Relaxed surfaces of SiTe3 (Pnma)

Miller indices refer to the conventional cell with roughly a = 6.6 Å, b = 11.4 Å, c = 7.6 Å. A slab's termination, or an adsorbate's site, needn't be the most stable one. Unless it was free, the lattice is the bulk crystal's, which may come from another functional.

A (010) slab with Te14 beyond the crystal's formula (Si10Te44), relaxed in r2SCAN+rVV10:
54
Lattice="6.4564 0 0 0 14.654 0 0 0 32.7936" pbc="T T F"
Te 3.568 9.353 6.873
Te 0.915 8.726 6.982
Te 1.13 2.351 8.436
Te 3.905 11.507 8.559
Te 3.871 3.914 8.725
Te 0.879 6.522 8.66
Te 5.061 1.017 8.91
Te 6.221 13.345 10.309
Te 0.567 3.824 10.747
Si 0.164 7.773 10.742
Si 3.391 10.229 10.677
Te 4.081 7.821 10.84
Te 0.862 10.159 10.907
Si 3.039 3.315 11.002
Te 3.448 0.797 11.255
Te 4.115 11.755 12.558
Te 0.988 14.204 12.69
Te 0.969 6.508 12.813
Te 4.17 4.47 12.938
Te 2.516 10.231 14.331
Te 5.579 0.793 14.381
Te 5.578 7.895 14.398
Te 2.279 3.215 14.534
Te 2.52 14.131 16.014
Te 5.766 11.625 16.14
Si 3.24 11.704 16.223
Si 6.434 14.052 16.32
Si 6.434 6.725 16.474
Si 3.24 4.377 16.57
Te 5.766 4.298 16.654
Te 2.52 6.804 16.779
Te 2.279 10.542 18.26
Te 5.578 0.568 18.396
Te 5.579 8.12 18.412
Te 2.516 2.904 18.463
Te 4.17 11.797 19.856
Te 0.969 13.835 19.98
Te 0.988 6.877 20.103
Te 4.115 4.428 20.236
Te 3.448 8.124 21.539
Si 3.039 10.642 21.792
Te 0.862 2.832 21.887
Te 4.081 0.494 21.954
Te 0.567 11.151 22.047
Si 0.164 0.446 22.052
Si 3.391 2.902 22.117
Te 6.221 6.018 22.485
Te 5.061 8.344 23.884
Te 3.871 11.241 24.069
Te 0.879 13.849 24.133
Te 3.905 4.18 24.235
Te 1.13 9.678 24.357
Te 0.915 1.399 25.812
Te 3.568 2.026 25.92

A (010) slab with Te10 beyond the crystal's formula (Si4Te22), relaxed in r2SCAN+rVV10:
26
Lattice="6.4564 0 0 0 7.327 0 0 0 35.1865" pbc="T T F"
Te 0.329 3.355 8.828
Te 4.076 3.901 8.882
Te 1.07 6.005 8.882
Te 4.261 4.655 11.505
Te 1.632 6.576 11.506
Te 5.787 0.653 12.657
Te 2.493 2.888 12.792
Si 6.384 6.707 14.731
Si 3.16 4.234 14.808
Te 5.714 4.264 14.827
Te 2.492 6.681 14.844
Te 5.626 0.726 16.742
Te 2.31 2.966 16.813
Te 4.147 4.361 18.373
Te 0.831 6.601 18.445
Te 3.964 0.646 20.342
Te 0.743 3.063 20.359
Si 3.296 3.093 20.378
Si 0.073 0.62 20.456
Te 3.963 4.439 22.394
Te 0.669 6.674 22.529
Te 4.824 0.751 23.68
Te 2.196 2.672 23.682
Te 5.386 1.322 26.305
Te 2.38 3.426 26.305
Te 6.128 3.972 26.358
